Relaxed structures from a DFT study of Ta on Hf's site in HfO2 (P21/c)

They can include metastable forms and reference structures, such as a clean host or a free molecule. Learned potentials proposed many of the starting structures, and made any amorphous part.

A periodic cell (Hf47O96Ta, net moment 1 μB), relaxed in HSE06:
144
Lattice="-4.2489 10.3633 -5.2169 4.2489 10.3633 5.2169 11.0918 -5.1816 -5.2374" pbc="T T T"
Hf 7.75 5.401 -8.927
O 6.169 6.516 -7.956
O 6.649 3.845 -7.729
O 6.653 9.029 -7.728
O 8.485 0.871 -7.044
O 8.471 6.046 -7.035
O 3.367 6.057 -7.037
O 8.487 11.228 -7.05
Hf 5.085 4.967 -6.755
Hf 5.084 10.149 -6.755
Hf 7.307 2.375 -6.319
Hf 2.189 7.558 -6.311
Hf 7.303 7.557 -6.315
O 9.027 -1.72 -6.034
O 3.904 3.469 -6.026
O 9.021 3.459 -6.031
O -1.208 8.647 -6.022
O 3.905 8.646 -6.029
O 9.018 8.646 -6.03
O 10.872 -3.922 -5.348
O 5.738 1.257 -5.344
O 10.856 1.251 -5.348
O 0.624 6.439 -5.338
O 5.736 6.439 -5.341
O 10.851 6.437 -5.346
O 0.603 11.635 -5.341
O 5.743 11.621 -5.347
O 10.854 11.619 -5.35
O 6.218 3.925 -5.119
O 1.099 9.12 -5.112
O 6.215 9.108 -5.116
O 8.049 1.716 -4.431
O 2.932 6.899 -4.421
O 8.048 6.902 -4.428
O -2.133 12.058 -4.416
O 2.944 12.077 -4.44
O 8.053 12.079 -4.436
Ta -0.45 13.187 -4.153
Hf 9.768 -2.376 -4.146
Hf 4.652 2.806 -4.143
Hf 9.765 2.805 -4.148
Hf -0.46 7.99 -4.135
Hf 4.641 7.998 -4.14
Hf 9.764 7.987 -4.148
Hf 4.652 13.17 -4.148
Hf 9.768 13.171 -4.148
Hf 6.873 0.215 -3.707
Hf 11.994 0.21 -3.715
Hf 1.758 5.394 -3.697
Hf 6.871 5.398 -3.707
Hf 11.987 5.397 -3.713
Hf 1.733 10.612 -3.705
Hf 6.873 10.581 -3.708
Hf 11.99 10.579 -3.713
Hf 6.872 15.76 -3.706
O 8.591 -0.875 -3.424
O 3.469 4.299 -3.405
O 8.591 4.312 -3.426
O -1.647 9.471 -3.399
O 3.459 9.5 -3.421
O 8.588 9.49 -3.422
O 3.474 14.671 -3.419
O 8.587 14.67 -3.423
O 5.307 1.334 -2.732
O 10.427 1.33 -2.741
O 0.196 6.516 -2.724
O 5.302 6.518 -2.73
O 10.423 6.516 -2.736
O 0.135 11.702 -2.725
O 5.305 11.699 -2.735
O 10.423 11.696 -2.739
O 5.304 16.879 -2.732
O 5.785 -1.335 -2.506
O 0.681 3.842 -2.491
O 10.9 3.846 -2.512
O 5.789 3.851 -2.51
O 0.671 9.034 -2.499
O 5.776 9.033 -2.506
O 10.901 9.028 -2.514
O 0.659 14.204 -2.518
O 5.785 14.212 -2.506
O 2.504 0.877 -1.82
O 7.619 0.873 -1.824
O 2.499 6.042 -1.803
O 7.615 6.056 -1.819
O 12.735 6.056 -1.827
O 2.488 11.248 -1.825
O 7.618 11.239 -1.823
O 2.498 16.413 -1.816
Hf 4.217 -0.214 -1.531
Hf -0.89 4.963 -1.522
Hf 4.228 4.973 -1.531
Hf 9.333 4.967 -1.538
Hf -0.897 10.148 -1.522
Hf 9.334 10.149 -1.538
Hf 4.207 10.151 -1.54
Hf -0.891 15.326 -1.519
Hf 4.217 15.328 -1.531
Hf 1.335 2.369 -1.078
Hf 6.437 2.376 -1.094
Hf 11.558 2.373 -1.104
Hf 1.325 7.558 -1.089
Hf 6.44 7.561 -1.095
Hf 11.556 7.556 -1.101
Hf 1.316 12.742 -1.094
Hf 6.439 12.739 -1.097
Hf 1.327 17.919 -1.088
O 3.083 3.439 -0.775
O 8.158 3.466 -0.817
O 13.273 3.462 -0.821
O 3.04 8.647 -0.807
O 8.156 8.647 -0.813
O 3.036 13.828 -0.807
O 4.876 6.438 -0.119
O 9.989 6.439 -0.126
O 4.869 11.62 -0.125
O 0.252 3.92 0.116
O 5.359 3.92 0.095
O 10.47 3.925 0.098
O 0.242 9.103 0.115
O 5.351 9.108 0.103
O 10.469 9.106 0.098
O 0.243 14.288 0.109
O 5.35 14.288 0.108
O 0.241 19.471 0.114
O 2.077 6.891 0.797
O 7.183 6.9 0.792
O 12.303 6.897 0.784
O 2.07 12.079 0.793
O 7.184 12.08 0.788
O 2.075 17.258 0.796
Hf 3.789 7.988 1.082
Hf 8.9 7.988 1.075
Hf 3.785 13.166 1.08
Hf 6.007 5.395 1.515
Hf 6.007 10.579 1.513
O 2.632 4.283 1.807
O 2.612 9.488 1.807
O 7.723 9.49 1.798
O 2.616 14.67 1.809
O 4.441 6.515 2.491
O 4.442 11.696 2.493
O 4.923 9.028 2.717
Hf 3.359 10.147 3.693

A periodic cell (Hf47O96Ta, charge +1), relaxed in HSE06:
144
Lattice="-4.2489 10.3633 -5.2169 4.2489 10.3633 5.2169 11.0918 -5.1816 -5.2374" pbc="T T T"
Hf 7.74 5.39 -8.917
O 6.174 6.519 -7.955
O 6.662 3.862 -7.729
O 6.66 9.032 -7.732
O 8.496 11.219 -7.071
O 8.484 0.873 -7.04
O 3.369 6.059 -7.041
O 8.481 6.058 -7.046
Hf 5.085 10.145 -6.752
Hf 5.081 4.969 -6.75
Hf 7.3 2.375 -6.315
Hf 2.192 7.558 -6.317
Hf 7.303 7.56 -6.315
O 9.035 -1.725 -6.037
O 3.902 3.471 -6.018
O 9.021 3.468 -6.034
O -1.207 8.645 -6.025
O 3.906 8.647 -6.028
O 9.024 8.651 -6.042
O 10.858 6.434 -5.371
O 10.91 -3.923 -5.337
O 5.736 1.256 -5.34
O 10.853 1.251 -5.345
O 0.622 6.446 -5.338
O 5.738 6.44 -5.34
O 5.739 11.622 -5.349
O 10.852 11.614 -5.349
O 0.581 11.666 -5.322
O 6.215 3.923 -5.109
O 1.101 9.129 -5.12
O 6.218 9.106 -5.118
O 8.05 1.717 -4.433
O 2.933 6.897 -4.424
O 8.054 6.896 -4.436
O -2.091 12.112 -4.388
O 2.932 12.075 -4.435
O 8.057 12.069 -4.446
Hf 9.766 7.988 -4.152
Hf 9.764 -2.375 -4.145
Hf 4.647 2.804 -4.138
Hf 9.762 2.808 -4.144
Hf -0.461 7.991 -4.14
Hf 4.648 7.989 -4.142
Ta -0.47 13.189 -4.129
Hf 4.653 13.169 -4.145
Hf 9.763 13.17 -4.147
Hf 6.873 0.213 -3.71
Hf 11.969 0.219 -3.726
Hf 1.757 5.399 -3.702
Hf 6.874 5.4 -3.704
Hf 11.99 5.392 -3.714
Hf 1.755 10.583 -3.71
Hf 6.872 10.578 -3.707
Hf 11.991 10.581 -3.708
Hf 6.874 15.758 -3.709
O 8.593 -0.873 -3.424
O 3.462 4.292 -3.393
O 8.586 4.306 -3.419
O -1.637 9.5 -3.415
O 3.465 9.495 -3.421
O 8.588 9.485 -3.423
O 3.466 14.664 -3.412
O 8.587 14.664 -3.418
O 0.151 11.764 -2.79
O 5.307 1.333 -2.725
O 10.429 1.329 -2.745
O 0.199 6.524 -2.723
O 5.299 6.513 -2.728
O 10.427 6.514 -2.746
O 5.299 11.695 -2.734
O 10.424 11.705 -2.735
O 5.305 16.876 -2.733
O 5.786 -1.334 -2.509
O 0.682 3.843 -2.492
O 10.899 3.844 -2.511
O 5.781 3.854 -2.481
O 0.665 9.049 -2.5
O 5.777 9.03 -2.505
O 10.904 9.03 -2.518
O 0.636 14.185 -2.533
O 5.783 14.21 -2.508
O 2.498 0.879 -1.806
O 7.618 0.876 -1.821
O 2.499 6.043 -1.806
O 7.62 6.064 -1.823
O 12.74 6.053 -1.828
O 2.466 11.226 -1.819
O 7.619 11.243 -1.828
O 2.492 16.407 -1.809
Hf 4.213 -0.211 -1.534
Hf -0.895 4.966 -1.524
Hf 4.218 4.981 -1.533
Hf 9.334 4.968 -1.537
Hf -0.908 10.139 -1.519
Hf 4.211 10.149 -1.534
Hf 9.334 10.148 -1.539
Hf -0.884 15.335 -1.507
Hf 4.224 15.329 -1.529
Hf 1.325 2.38 -1.096
Hf 6.445 2.367 -1.098
Hf 11.562 2.369 -1.106
Hf 1.324 7.561 -1.089
Hf 6.445 7.563 -1.096
Hf 11.559 7.556 -1.106
Hf 1.331 12.743 -1.082
Hf 6.44 12.737 -1.096
Hf 1.327 17.924 -1.083
O 8.138 3.481 -0.802
O 13.275 3.458 -0.822
O 3.041 8.64 -0.806
O 8.155 8.653 -0.807
O 3.037 13.827 -0.807
O 3.073 3.439 -0.745
O 4.89 6.423 -0.119
O 9.993 6.439 -0.129
O 4.867 11.62 -0.123
O 0.257 3.919 0.116
O 10.467 3.919 0.096
O 0.241 9.098 0.116
O 5.348 9.105 0.106
O 10.475 9.105 0.096
O 0.247 14.291 0.104
O 5.348 14.292 0.106
O 0.239 19.469 0.118
O 5.293 3.887 0.165
O 2.084 6.872 0.789
O 7.188 6.903 0.795
O 12.31 6.89 0.779
O 2.07 12.082 0.797
O 7.181 12.077 0.791
O 2.07 17.271 0.803
Hf 3.787 7.985 1.081
Hf 8.907 7.992 1.075
Hf 3.787 13.168 1.081
Hf 6.021 5.41 1.525
Hf 6.005 10.576 1.514
O 2.64 4.238 1.769
O 2.612 9.482 1.809
O 7.722 9.493 1.806
O 2.62 14.677 1.806
O 4.437 6.504 2.492
O 4.441 11.698 2.495
O 4.921 9.024 2.719
Hf 3.36 10.145 3.694

A periodic cell (Hf47O96Ta, charge -1, net moment 2 μB), relaxed in HSE06:
144
Lattice="-4.2489 10.3633 -5.2169 4.2489 10.3633 5.2169 11.0918 -5.1816 -5.2374" pbc="T T T"
Hf 7.75 5.425 -8.903
O 6.123 6.495 -7.956
O 6.668 9.074 -7.781
O 6.654 3.842 -7.727
O 8.494 6.021 -7.055
O 8.482 11.249 -7.05
O 8.477 0.863 -7.046
O 3.358 6.052 -7.028
Hf 5.11 10.11 -6.755
Hf 5.111 4.99 -6.742
Hf 7.306 2.373 -6.32
Ta 7.243 7.546 -6.301
Hf 2.192 7.556 -6.303
O 9.02 -1.713 -6.029
O 9.033 3.437 -6.041
O 3.915 3.465 -6.027
O -1.207 8.638 -6.029
O 9.004 8.649 -6.044
O 3.88 8.659 -6.006
O 10.852 1.25 -5.351
O 10.854 6.436 -5.352
O 10.857 -3.916 -5.348
O 5.738 1.254 -5.343
O 0.618 6.434 -5.338
O 5.638 6.426 -5.279
O 0.63 11.62 -5.343
O 5.74 11.629 -5.349
O 10.848 11.614 -5.349
O 6.233 3.914 -5.117
O 1.094 9.11 -5.11
O 6.214 9.133 -5.111
O 8.053 1.707 -4.433
O 2.91 6.921 -4.402
O 8.032 6.885 -4.449
O -2.159 12.079 -4.437
O 2.936 12.083 -4.425
O 8.053 12.082 -4.434
Hf 9.741 7.982 -4.175
Hf 9.78 -2.375 -4.138
Hf 4.656 2.81 -4.146
Hf 9.765 2.806 -4.147
Hf -0.462 7.985 -4.135
Hf 4.66 7.988 -4.145
Hf -0.459 13.173 -4.137
Hf 4.654 13.171 -4.146
Hf 9.768 13.18 -4.144
Hf 6.878 0.213 -3.699
Hf 11.979 0.209 -3.716
Hf 1.76 5.4 -3.698
Hf 6.863 5.402 -3.716
Hf 11.983 5.399 -3.715
Hf 1.76 10.575 -3.698
Hf 6.87 10.585 -3.712
Hf 11.978 10.573 -3.715
Hf 6.882 15.763 -3.701
O 8.57 -0.901 -3.41
O 3.479 4.316 -3.42
O 8.587 4.304 -3.425
O -1.634 9.483 -3.424
O 3.472 9.498 -3.407
O 8.58 9.484 -3.42
O 3.473 14.672 -3.418
O 8.583 14.666 -3.416
O 5.308 1.33 -2.733
O 10.418 1.346 -2.739
O 0.188 6.512 -2.724
O 5.301 6.519 -2.705
O 10.416 6.517 -2.744
O 0.202 11.701 -2.731
O 5.307 11.7 -2.733
O 10.417 11.695 -2.739
O 5.301 16.877 -2.734
O 5.779 -1.339 -2.503
O 0.672 3.845 -2.508
O 5.784 3.843 -2.506
O 10.902 3.856 -2.509
O 0.677 9.024 -2.503
O 5.787 9.03 -2.501
O 10.895 9.028 -2.514
O 0.675 14.212 -2.497
O 5.784 14.209 -2.506
O 2.504 0.869 -1.818
O 7.628 0.87 -1.821
O 2.496 6.047 -1.803
O 7.619 6.061 -1.826
O 12.732 6.061 -1.828
O 2.505 11.24 -1.81
O 7.619 11.238 -1.817
O 2.501 16.417 -1.81
Hf 4.217 -0.219 -1.529
Hf -0.894 4.963 -1.527
Hf 4.223 4.968 -1.529
Hf 9.332 4.97 -1.541
Hf 4.219 10.148 -1.532
Hf 9.333 10.144 -1.538
Hf -0.916 10.155 -1.532
Hf -0.915 15.313 -1.521
Hf 4.219 15.329 -1.533
Hf 1.33 2.377 -1.092
Hf 6.449 2.366 -1.099
Hf 11.552 2.376 -1.104
Hf 1.324 7.561 -1.086
Hf 6.436 7.555 -1.092
Hf 11.555 7.559 -1.101
Hf 1.321 12.737 -1.089
Hf 6.451 12.745 -1.095
Hf 1.318 17.919 -1.083
O 3.05 3.459 -0.815
O 8.155 3.469 -0.812
O 13.269 3.473 -0.815
O 3.044 8.646 -0.805
O 8.154 8.646 -0.81
O 3.042 13.827 -0.806
O 4.87 6.438 -0.11
O 9.986 6.443 -0.13
O 4.878 11.622 -0.121
O 0.25 3.922 0.092
O 5.357 3.927 0.106
O 10.466 3.931 0.101
O 0.242 9.104 0.12
O 5.353 9.107 0.11
O 10.466 9.106 0.101
O 0.235 14.282 0.114
O 5.355 14.29 0.104
O 0.24 19.475 0.118
O 2.069 6.914 0.8
O 7.184 6.897 0.793
O 12.299 6.898 0.784
O 2.073 12.08 0.797
O 7.185 12.085 0.796
O 2.067 17.258 0.8
Hf 3.781 7.989 1.086
Hf 8.902 7.986 1.075
Hf 3.788 13.17 1.077
Hf 6.002 5.398 1.523
Hf 6.007 10.579 1.516
O 2.626 4.326 1.789
O 2.613 9.497 1.811
O 7.723 9.49 1.796
O 2.607 14.667 1.804
O 4.444 6.525 2.496
O 4.442 11.699 2.491
O 4.921 9.035 2.723
Hf 3.358 10.152 3.702

A periodic cell (Hf47O96Ta, charge +1), relaxed in HSE06:
144
Lattice="-4.2489 10.3633 -5.2169 4.2489 10.3633 5.2169 11.0918 -5.1816 -5.2374" pbc="T T T"
Hf 7.739 5.39 -8.919
O 6.173 6.518 -7.957
O 6.661 3.861 -7.732
O 6.659 9.031 -7.734
O 8.496 11.218 -7.073
O 8.483 0.872 -7.041
O 3.368 6.058 -7.043
O 8.481 6.056 -7.047
Hf 5.081 4.968 -6.752
Hf 5.085 10.144 -6.754
Hf 7.3 2.374 -6.317
Hf 2.192 7.557 -6.319
Hf 7.303 7.559 -6.317
O 9.035 -1.726 -6.039
O 3.902 3.47 -6.021
O 9.021 3.467 -6.036
O -1.207 8.644 -6.027
O 3.906 8.646 -6.03
O 9.024 8.65 -6.044
O 10.858 6.433 -5.373
O 5.739 11.621 -5.351
O 10.852 11.613 -5.351
O 10.91 -3.924 -5.339
O 5.736 1.255 -5.342
O 10.853 1.25 -5.347
O 0.622 6.445 -5.34
O 5.738 6.439 -5.342
O 0.581 11.665 -5.324
O 6.215 3.922 -5.111
O 1.101 9.128 -5.122
O 6.218 9.105 -5.12
O 8.05 1.716 -4.435
O 2.933 6.897 -4.426
O 8.054 6.896 -4.437
O -2.092 12.112 -4.389
O 2.932 12.074 -4.437
O 8.056 12.068 -4.448
Hf 9.766 7.987 -4.154
Hf 9.764 -2.375 -4.147
Hf 4.647 2.803 -4.14
Hf 9.762 2.808 -4.146
Hf -0.461 7.99 -4.142
Hf 4.648 7.989 -4.144
Ta -0.47 13.189 -4.131
Hf 4.653 13.169 -4.147
Hf 9.763 13.17 -4.149
Hf 6.873 0.212 -3.712
Hf 11.968 0.218 -3.728
Hf 1.757 5.398 -3.704
Hf 6.874 5.399 -3.706
Hf 11.99 5.392 -3.716
Hf 1.755 10.582 -3.712
Hf 6.872 10.578 -3.709
Hf 11.991 10.58 -3.71
Hf 6.874 15.758 -3.711
O 8.593 -0.874 -3.426
O 3.462 4.291 -3.395
O 8.586 4.306 -3.422
O -1.637 9.499 -3.418
O 3.465 9.494 -3.423
O 8.588 9.484 -3.426
O 3.466 14.663 -3.414
O 8.587 14.664 -3.42
O 0.15 11.763 -2.792
O 5.307 1.332 -2.727
O 10.429 1.329 -2.747
O 0.198 6.523 -2.725
O 5.298 6.512 -2.73
O 10.427 6.513 -2.747
O 5.299 11.694 -2.736
O 10.423 11.704 -2.737
O 5.304 16.875 -2.735
O 5.786 -1.335 -2.511
O 0.682 3.842 -2.494
O 10.899 3.843 -2.513
O 5.781 3.853 -2.483
O 0.665 9.048 -2.502
O 5.776 9.029 -2.507
O 10.903 9.03 -2.52
O 0.636 14.184 -2.535
O 5.783 14.209 -2.51
O 2.498 0.878 -1.807
O 7.618 0.875 -1.823
O 2.499 6.042 -1.808
O 7.62 6.062 -1.824
O 12.74 6.052 -1.83
O 2.465 11.226 -1.82
O 7.619 11.241 -1.829
O 2.492 16.406 -1.81
Hf 4.213 -0.211 -1.536
Hf -0.895 4.965 -1.526
Hf 4.218 4.98 -1.536
Hf 9.334 4.967 -1.539
Hf -0.908 10.138 -1.522
Hf 4.211 10.148 -1.536
Hf 9.334 10.147 -1.542
Hf -0.884 15.335 -1.509
Hf 4.224 15.329 -1.531
Hf 1.325 2.379 -1.098
Hf 6.445 2.367 -1.1
Hf 11.562 2.368 -1.108
Hf 1.324 7.56 -1.09
Hf 6.445 7.562 -1.097
Hf 11.559 7.555 -1.107
Hf 1.33 12.742 -1.084
Hf 6.44 12.736 -1.098
Hf 1.327 17.923 -1.085
O 8.138 3.479 -0.805
O 13.275 3.457 -0.824
O 3.041 8.639 -0.808
O 8.155 8.652 -0.809
O 3.037 13.826 -0.809
O 3.073 3.438 -0.748
O 4.889 6.422 -0.121
O 9.993 6.439 -0.131
O 4.867 11.619 -0.125
O 0.257 3.918 0.114
O 10.467 3.918 0.094
O 0.241 9.097 0.114
O 5.348 9.104 0.104
O 10.474 9.104 0.094
O 0.247 14.291 0.102
O 5.348 14.291 0.104
O 0.239 19.468 0.116
O 5.292 3.887 0.163
O 2.084 6.871 0.788
O 7.187 6.903 0.794
O 12.31 6.89 0.777
O 2.069 12.081 0.795
O 7.181 12.077 0.789
O 2.07 17.27 0.802
Hf 3.787 7.984 1.079
Hf 8.907 7.991 1.073
Hf 3.787 13.167 1.079
Hf 6.021 5.41 1.523
Hf 6.005 10.575 1.512
O 2.64 4.238 1.767
O 2.612 9.481 1.807
O 7.722 9.492 1.803
O 2.62 14.677 1.804
O 4.437 6.503 2.49
O 4.44 11.697 2.493
O 4.921 9.023 2.717
Hf 3.36 10.144 3.692

A periodic cell (Hf47O96Ta, net moment 1 μB), relaxed in HSE06:
144
Lattice="-4.2489 10.3633 -5.2169 4.2489 10.3633 5.2169 11.0918 -5.1816 -5.2374" pbc="T T T"
Hf 7.733 5.4 -8.936
O 6.182 6.522 -7.937
O 6.649 3.848 -7.73
O 6.707 9.024 -7.731
O 8.488 11.255 -7.056
O 8.478 0.874 -7.046
O 3.367 6.055 -7.036
O 8.458 6.079 -7.045
Hf 5.083 4.968 -6.753
Hf 5.108 10.114 -6.75
Hf 7.301 2.375 -6.32
Ta 7.291 7.539 -6.302
Hf 2.19 7.555 -6.307
O 9.02 -1.716 -6.031
O 3.907 3.462 -6.03
O 9.013 3.471 -6.035
O -1.212 8.647 -6.019
O 3.897 8.649 -6.015
O 8.974 8.668 -6.039
O 10.848 1.259 -5.353
O 10.838 6.443 -5.355
O 10.849 11.618 -5.352
O 10.847 -3.926 -5.347
O 5.74 1.255 -5.341
O 0.62 6.438 -5.336
O 5.731 6.443 -5.333
O 0.627 11.618 -5.339
O 5.742 11.606 -5.344
O 6.214 3.925 -5.119
O 1.099 9.105 -5.108
O 6.238 9.091 -5.114
O 8.007 6.924 -4.464
O 8.05 1.716 -4.432
O 2.932 6.897 -4.421
O -2.177 12.08 -4.425
O 2.936 12.08 -4.426
O 8.05 12.079 -4.433
Hf 9.755 7.993 -4.16
Hf 9.763 13.17 -4.15
Hf 9.774 -2.38 -4.144
Hf 4.65 2.801 -4.143
Hf 9.765 2.805 -4.149
Hf -0.468 7.989 -4.134
Hf 4.653 7.986 -4.144
Hf -0.461 13.169 -4.14
Hf 4.652 13.168 -4.144
Hf 6.883 0.212 -3.698
Hf 11.987 0.215 -3.716
Hf 1.757 5.396 -3.7
Hf 6.862 5.389 -3.707
Hf 11.98 5.4 -3.716
Hf 1.758 10.577 -3.7
Hf 6.873 10.577 -3.707
Hf 11.98 10.579 -3.714
Hf 6.873 15.761 -3.707
O 8.603 -0.886 -3.413
O 3.475 4.307 -3.419
O 8.591 4.32 -3.435
O -1.646 9.498 -3.406
O 3.472 9.489 -3.414
O 8.586 9.485 -3.418
O 3.475 14.669 -3.418
O 8.592 14.676 -3.423
O 5.314 1.33 -2.732
O 10.419 1.329 -2.74
O 0.19 6.517 -2.726
O 5.301 6.512 -2.728
O 10.409 6.521 -2.747
O 0.189 11.697 -2.727
O 5.305 11.697 -2.732
O 10.416 11.697 -2.738
O 5.306 16.877 -2.732
O 5.785 -1.337 -2.503
O 0.668 3.847 -2.502
O 5.788 3.844 -2.508
O 10.895 3.847 -2.514
O 0.663 9.033 -2.497
O 5.783 9.029 -2.506
O 10.897 9.03 -2.514
O 0.672 14.21 -2.499
O 5.786 14.21 -2.506
O 2.502 0.873 -1.816
O 7.632 0.862 -1.817
O 2.499 6.051 -1.812
O 7.621 6.063 -1.833
O 12.723 6.056 -1.83
O 2.5 11.238 -1.814
O 7.616 11.236 -1.82
O 2.503 16.419 -1.815
Hf 4.217 -0.218 -1.53
Hf -0.897 4.966 -1.525
Hf 4.219 4.964 -1.531
Hf 9.332 4.969 -1.541
Hf 4.217 10.147 -1.532
Hf 9.333 10.147 -1.534
Hf -0.904 10.152 -1.523
Hf -0.909 15.325 -1.528
Hf 4.218 15.329 -1.532
Hf 1.326 2.375 -1.09
Hf 6.449 2.365 -1.098
Hf 11.55 2.373 -1.103
Hf 1.325 7.557 -1.09
Hf 6.438 7.557 -1.095
Hf 11.554 7.56 -1.101
Hf 1.322 12.738 -1.092
Hf 6.439 12.738 -1.096
Hf 1.322 17.918 -1.09
O 3.042 3.461 -0.81
O 8.159 3.464 -0.818
O 13.264 3.468 -0.817
O 3.041 8.647 -0.807
O 8.155 8.646 -0.809
O 3.037 13.829 -0.805
O 4.873 6.438 -0.12
O 9.99 6.438 -0.129
O 4.87 11.62 -0.119
O 0.239 3.925 0.108
O 5.354 3.923 0.103
O 10.466 3.924 0.1
O 0.234 9.111 0.11
O 5.352 9.106 0.106
O 10.47 9.105 0.103
O 0.219 14.285 0.11
O 5.35 14.287 0.105
O 0.236 19.47 0.111
O 2.07 6.904 0.792
O 7.186 6.894 0.787
O 12.303 6.898 0.786
O 2.063 12.082 0.796
O 7.183 12.078 0.791
O 2.066 17.264 0.8
Hf 3.784 7.987 1.081
Hf 8.9 7.987 1.076
Hf 3.783 13.169 1.08
Hf 6.005 5.395 1.517
Hf 6.005 10.577 1.517
O 2.62 4.316 1.797
O 2.605 9.492 1.806
O 7.721 9.487 1.801
O 2.604 14.67 1.806
O 4.441 6.517 2.491
O 4.438 11.698 2.493
O 4.916 9.03 2.718
Hf 3.349 10.147 3.691
